Relaxed surfaces of HfTi2N3 (P-3m1)

Miller indices refer to the conventional cell with roughly a = 3.1 Å, c = 7.5 Å. A slab's termination, or an adsorbate's site, needn't be the most stable one. Unless it was free, the lattice is the bulk crystal's, which may come from another functional.

A (01-12) slab (4 Hf, 12 N and 8 Ti atoms), relaxed in RPBE:
24
Lattice="3.1139 0 0 0 9.2739 0 0 0 21.6692" pbc="T T F"
N 1.557 1.576 7.465
N 1.557 4.661 7.539
N 1.557 7.673 7.495
Hf 0 9.233 7.562
Ti 0 3.209 7.695
Ti 0 6.122 7.753
N 0 3.177 9.693
Ti 1.557 4.7 9.747
N 0 6.208 9.741
N 0 9.227 9.658
Hf 1.557 1.569 9.765
Ti 1.557 7.689 9.831
Ti 0 6.289 11.838
Ti 0 0.005 11.922
Hf 0 3.136 11.904
N 1.557 7.771 11.928
N 1.557 1.528 11.976
N 1.557 4.752 12.011
Ti 1.557 7.857 13.916
Ti 1.557 1.496 13.974
N 0 0.044 14.13
Hf 1.557 4.746 14.107
N 0 3.129 14.204
N 0 6.306 14.174

A (01-12) slab with H added as an adsorbate (1 H, 8 Hf, 24 N and 16 Ti atoms), relaxed in RPBE with the first 24 atoms held:
49
Lattice="6.2278 0 0 0 9.2739 0 0 0 21.6692" pbc="T T F"
N 1.557 1.576 6.215
N 4.671 1.576 6.215
N 1.557 7.673 6.245
N 4.671 7.673 6.245
N 1.557 4.661 6.289
N 4.671 4.661 6.289
Hf 0 9.233 6.312
Hf 3.114 9.233 6.312
Ti 0 3.209 6.445
Ti 3.114 3.209 6.445
Ti 0 6.122 6.503
Ti 3.114 6.122 6.503
N 0 3.177 8.443
N 3.114 3.177 8.443
N 0 9.227 8.408
N 3.114 9.227 8.408
Hf 1.557 1.569 8.515
Hf 4.671 1.569 8.515
Ti 1.557 4.7 8.497
Ti 4.671 4.7 8.497
N 0 6.208 8.491
N 3.114 6.208 8.491
Ti 1.557 7.689 8.581
Ti 4.671 7.689 8.581
Ti 0.039 6.247 10.602
Ti 3.074 6.247 10.602
Ti 0.003 0 10.66
Ti 3.111 0 10.66
N 1.557 1.532 10.734
N 4.671 1.536 10.728
Hf 0.021 3.166 10.668
Hf 3.093 3.166 10.668
N 1.557 4.743 10.719
N 1.557 7.763 10.678
N 4.671 7.755 10.674
N 4.671 4.75 10.766
Ti 4.671 7.854 12.646
Ti 1.557 1.473 12.726
Ti 4.671 1.475 12.713
Ti 1.557 7.832 12.661
N 0 0.032 12.865
N 3.114 0.032 12.865
N 3.119 3.114 12.922
N 6.223 3.114 12.922
Hf 4.671 4.747 12.868
N 0.004 6.289 12.882
N 3.11 6.289 12.882
Hf 1.557 4.714 13.158
H 1.557 4.739 15.059

A (01-12) slab with H added as an adsorbate (1 H, 8 Hf, 24 N and 16 Ti atoms), relaxed in RPBE with the first 24 atoms held:
49
Lattice="6.2278 0 0 0 9.2739 0 0 0 21.6692" pbc="T T F"
N 1.557 1.576 6.215
N 4.671 1.576 6.215
N 1.557 7.673 6.245
N 4.671 7.673 6.245
N 1.557 4.661 6.289
N 4.671 4.661 6.289
Hf 0 9.233 6.312
Hf 3.114 9.233 6.312
Ti 0 3.209 6.445
Ti 3.114 3.209 6.445
Ti 0 6.122 6.503
Ti 3.114 6.122 6.503
N 0 3.177 8.443
N 3.114 3.177 8.443
N 0 9.227 8.408
N 3.114 9.227 8.408
Hf 1.557 1.569 8.515
Hf 4.671 1.569 8.515
Ti 1.557 4.7 8.497
Ti 4.671 4.7 8.497
N 0 6.208 8.491
N 3.114 6.208 8.491
Ti 1.557 7.689 8.581
Ti 4.671 7.689 8.581
Ti 3.114 6.244 10.611
Ti 0 6.267 10.613
Ti 3.114 9.265 10.637
Ti 0 0.006 10.656
N 1.561 1.532 10.723
N 4.666 1.532 10.723
Hf 0 3.165 10.663
Hf 3.114 3.165 10.686
N 1.563 7.76 10.666
N 4.665 7.76 10.666
N 1.555 4.746 10.812
N 4.673 4.746 10.812
Ti 1.559 7.844 12.64
Ti 4.668 7.844 12.64
Ti 1.543 1.473 12.707
Ti 4.685 1.473 12.707
N 0 6.362 12.749
N 0 3.004 12.835
N 0 0.024 12.853
N 3.114 0.038 12.863
N 3.114 3.137 12.975
Hf 1.513 4.737 13.021
Hf 4.715 4.737 13.021
N 3.114 6.277 12.971
H 0 4.737 14.572
